Relaxed structures from a DFT study of one Na atom on free-standing monolayer 1H-NbS2 with two S vacancies, one in each face and as close as they can be

They can include metastable forms and reference structures, such as a clean host or a free molecule. Learned potentials proposed many of the starting structures, and made any amorphous part.

A slab (NaNb16S30), relaxed in rev-vdW-DF2:
47
Lattice="13.3287 0 0 -6.6643 11.543 0 0 0 17" pbc="T T F"
S 3.29 0.017 6.214
S 6.663 0.007 6.2
S 10.029 0.022 6.208
S 1.674 2.829 6.209
S 11.646 2.834 6.206
S 8.328 2.876 6.246
S -0.004 5.77 6.218
S 3.344 5.765 6.201
S 9.979 5.765 6.194
S -1.672 8.655 6.224
S 1.665 8.656 6.229
S 5.054 8.689 6.232
S 8.269 8.691 6.235
S 4.992 2.875 6.253
S 6.661 5.782 6.254
Nb 1.634 0.927 7.707
Nb 11.688 0.931 7.699
Nb -0.002 3.824 7.746
Nb 5.043 0.937 7.793
Nb 8.291 0.944 7.791
Nb 6.672 3.842 7.813
Nb 3.338 3.884 7.784
Nb 9.981 3.886 7.782
Nb -1.693 6.712 7.78
Nb 1.686 6.711 7.78
Nb 4.964 6.705 7.795
Nb 8.37 6.694 7.796
Nb -3.343 9.617 7.774
Nb -0.005 9.644 7.786
Nb 3.351 9.626 7.772
Nb 6.664 9.666 7.764
S 3.214 0.019 9.321
S 10.11 0.02 9.319
S 1.624 2.788 9.318
S 11.695 2.791 9.312
S 4.969 2.868 9.343
S 8.353 2.868 9.348
S -0.004 5.748 9.329
S -1.68 8.655 9.343
S 1.676 8.657 9.336
S 5.059 8.722 9.335
S 8.262 8.72 9.332
S 3.325 5.765 9.377
S 6.66 5.798 9.351
S 9.998 5.763 9.384
S 0 11.537 9.387
Na -0.024 0.982 10.806

A slab (NaNb16S30), relaxed in rev-vdW-DF2:
47
Lattice="13.3287 0 0 -6.6643 11.543 0 0 0 17" pbc="T T F"
S 6.669 0.003 6.213
S 10.027 0.015 6.198
S 1.685 2.809 6.239
S 11.665 2.852 6.198
S 0.015 5.767 6.236
S 3.362 5.754 6.224
S 9.996 5.765 6.213
S 1.677 8.646 6.236
S -1.66 8.654 6.242
S 5.074 8.678 6.239
S 3.288 0.017 6.252
S 4.997 2.874 6.277
S 8.338 2.881 6.252
S 6.674 5.778 6.277
S 8.293 8.687 6.252
Nb 11.701 0.939 7.657
Nb 1.64 0.924 7.77
Nb 5.062 0.935 7.816
Nb 8.308 0.948 7.79
Nb 0.021 3.819 7.766
Nb 6.688 3.834 7.832
Nb 3.343 3.879 7.816
Nb 9.998 3.874 7.79
Nb -1.673 6.71 7.797
Nb 1.706 6.71 7.798
Nb 4.976 6.708 7.816
Nb 8.385 6.692 7.816
Nb -3.323 9.614 7.802
Nb 0.017 9.637 7.797
Nb 3.368 9.615 7.766
Nb 6.684 9.661 7.77
S 10.127 0.009 9.308
S 11.721 2.768 9.308
S 0.015 5.743 9.347
S 1.698 8.658 9.347
S 3.253 0.016 9.351
S 1.633 2.777 9.352
S 4.983 2.866 9.368
S 8.373 2.861 9.359
S -3.31 5.751 9.396
S 3.342 5.766 9.4
S 6.674 5.794 9.368
S -1.656 8.651 9.362
S 5.075 8.741 9.352
S 8.277 8.718 9.351
S 0.028 11.534 9.396
Na 12.584 0.425 10.802

A slab (NaNb16S30), relaxed in rev-vdW-DF2:
47
Lattice="13.3287 0 0 -6.6643 11.543 0 0 0 17" pbc="T T F"
Na 0.752 0.475 5.861
S 5.016 3.163 6.367
S 0.135 11.382 6.503
S 1.616 2.99 6.579
S 11.721 2.73 6.715
S 8.362 2.91 6.652
S -0.094 5.836 6.74
S 3.331 5.913 6.659
S 6.69 5.924 6.725
S 3.355 11.514 6.691
S -3.368 5.833 6.793
S 1.634 8.643 6.756
S 5.016 8.753 6.803
S -1.879 8.773 7.011
S -5.037 8.951 7.088
S 3.143 0.118 7.629
Nb 5.288 1.226 7.637
Nb 3.261 3.968 8.078
Nb 8.339 0.983 8.212
Nb 0.025 3.868 8.207
Nb 6.689 3.935 8.179
Nb 9.975 3.844 8.27
Nb 1.642 6.695 8.298
Nb 4.985 6.759 8.327
Nb 0.007 9.607 8.326
Nb 11.442 0.907 8.361
Nb -1.715 6.708 8.399
Nb 8.303 6.759 8.391
Nb 3.249 9.621 8.352
Nb 6.426 9.495 8.557
Nb -3.388 9.552 8.936
S 6.468 0.094 9.637
S 4.986 2.844 9.59
Nb 3.315 1.129 9.774
S 1.666 2.743 9.799
S -1.62 2.825 9.816
S 8.293 2.883 9.782
S 3.307 5.669 9.82
S 9.872 0.032 9.925
S -0.009 5.688 9.872
S 6.62 5.716 9.869
S 9.944 5.693 9.911
S 1.615 8.629 9.891
S 4.832 8.584 10.037
S -1.529 8.563 10.085
S 8.093 8.538 10.153
S -3.542 10.878 11.139

A slab (NaNb16S30), relaxed in rev-vdW-DF2:
47
Lattice="13.3287 0 0 -6.6643 11.543 0 0 0 17" pbc="T T F"
S 3.277 0.04 6.234
S 6.666 0.021 6.193
S 10.039 0.043 6.206
S 1.671 2.824 6.231
S 11.666 2.849 6.207
S 8.343 2.896 6.245
S -3.334 5.772 6.2
S 0.007 5.775 6.229
S 3.349 5.767 6.2
S -1.661 8.667 6.224
S 1.671 8.665 6.217
S 5.056 8.682 6.208
S 8.3 8.689 6.212
S 4.993 2.886 6.253
S 6.676 5.785 6.251
Nb 11.708 0.958 7.699
Nb 3.358 9.636 7.746
Nb 6.684 9.667 7.706
Nb 1.629 0.941 7.763
Nb 5.058 0.951 7.795
Nb 8.295 0.959 7.781
Nb 0.009 3.831 7.771
Nb 6.677 3.846 7.811
Nb 3.345 3.895 7.794
Nb 9.997 3.893 7.79
Nb -1.684 6.728 7.785
Nb 1.701 6.73 7.779
Nb 4.975 6.713 7.782
Nb 8.379 6.711 7.792
Nb -3.331 9.633 7.774
Nb 0.011 9.656 7.779
S 3.249 0.031 9.331
S 10.1 0.023 9.312
S 1.646 2.803 9.334
S 11.707 2.78 9.319
S 4.979 2.879 9.35
S 8.362 2.878 9.346
S 0.01 5.766 9.335
S 6.67 5.808 9.342
S -1.666 8.674 9.342
S 1.69 8.676 9.329
S 5.068 8.745 9.317
S 8.26 8.754 9.321
S 6.678 0.006 9.383
S -3.322 5.777 9.385
S 3.34 5.783 9.376
Na 5.796 11.065 10.807

A slab (NaNb16S30), relaxed in rev-vdW-DF2:
47
Lattice="13.3287 0 0 -6.6643 11.543 0 0 0 17" pbc="T T F"
S 1.661 2.94 5.983
S 5.104 2.908 6.014
S -1.566 8.578 6.011
S 8.369 8.562 6.001
S 6.782 0.003 6.051
S -1.594 2.887 6.111
S 8.414 2.865 6.058
S -3.265 5.707 6.111
S 6.741 5.718 6.092
S 0.062 5.75 6.116
S 3.417 5.762 6.083
S 1.762 8.662 6.09
S 5.063 8.661 6.054
S 3.449 11.538 6.113
S -3.267 11.464 6.492
Nb 5.191 1.077 7.573
Nb 1.758 1.25 7.559
Nb 3.424 3.83 7.612
Nb 6.77 3.804 7.648
Nb 1.744 6.723 7.647
Nb 5.1 6.727 7.631
Nb 8.395 6.698 7.649
Nb -3.25 9.336 7.568
Nb 6.732 9.355 7.641
Nb 0.054 9.609 7.611
Nb 8.409 1.008 7.66
Nb 11.608 1.064 7.701
Nb 0.06 3.843 7.681
Nb 10.014 3.788 7.673
Nb -1.628 6.711 7.658
Nb 3.431 9.611 7.673
S -6.534 11.487 8.786
S 5.059 2.873 9.208
S -3.275 5.731 9.216
S 6.731 5.725 9.202
S 0.072 5.771 9.221
S 3.425 5.751 9.188
S -4.89 8.618 9.237
S -1.598 8.672 9.207
S 1.725 8.664 9.202
S 0.021 11.538 9.183
S -1.624 2.924 9.293
S 1.819 2.901 9.266
S 8.381 2.863 9.268
S 5.077 8.609 9.253
S 3.381 11.532 9.254
Na 0.022 1.692 11.017

A slab (NaNb16S30), relaxed in rev-vdW-DF2:
47
Lattice="13.3287 0 0 -6.6643 11.543 0 0 0 17" pbc="T T F"
Na 12.788 0.42 6.214
S 6.836 -0.001 7.402
S 5.081 2.938 7.395
S -1.571 8.637 7.442
S 1.635 2.817 7.501
S 8.474 2.894 7.46
S -3.232 5.762 7.472
S 0.08 5.759 7.535
S 3.404 5.763 7.461
S 6.764 5.792 7.493
S -4.985 8.705 7.5
S 1.782 8.678 7.496
S 5.142 8.765 7.524
S 10.224 0.021 7.576
S -1.546 2.835 7.554
S 3.3 0.035 8.125
Nb 5.318 1.064 8.929
Nb 3.406 3.838 9.014
Nb 6.781 3.807 9.001
Nb 5.05 6.738 9.022
Nb 8.472 6.74 9.042
Nb -3.203 9.386 9.048
Nb 0.097 9.629 9.032
Nb 8.415 1.016 9.053
Nb 0.059 3.858 9.134
Nb 10.082 3.878 9.064
Nb -1.614 6.735 9.073
Nb 1.769 6.741 9.06
Nb 3.416 9.613 9.115
Nb 11.794 1.026 9.246
Nb 1.483 1.115 9.225
Nb 6.745 9.631 9.154
S 6.749 5.768 10.549
S 6.729 0.012 10.596
S 5.063 2.873 10.56
S 8.418 2.903 10.617
S 3.436 5.746 10.601
S -3.256 5.776 10.644
S 0.088 5.816 10.632
S -1.555 8.679 10.648
S 1.726 8.661 10.633
S 10.054 0.003 10.661
S -1.613 2.947 10.711
S 1.777 2.931 10.705
S 5.104 8.635 10.651
S -4.904 8.668 10.662
S -6.581 11.5 10.786
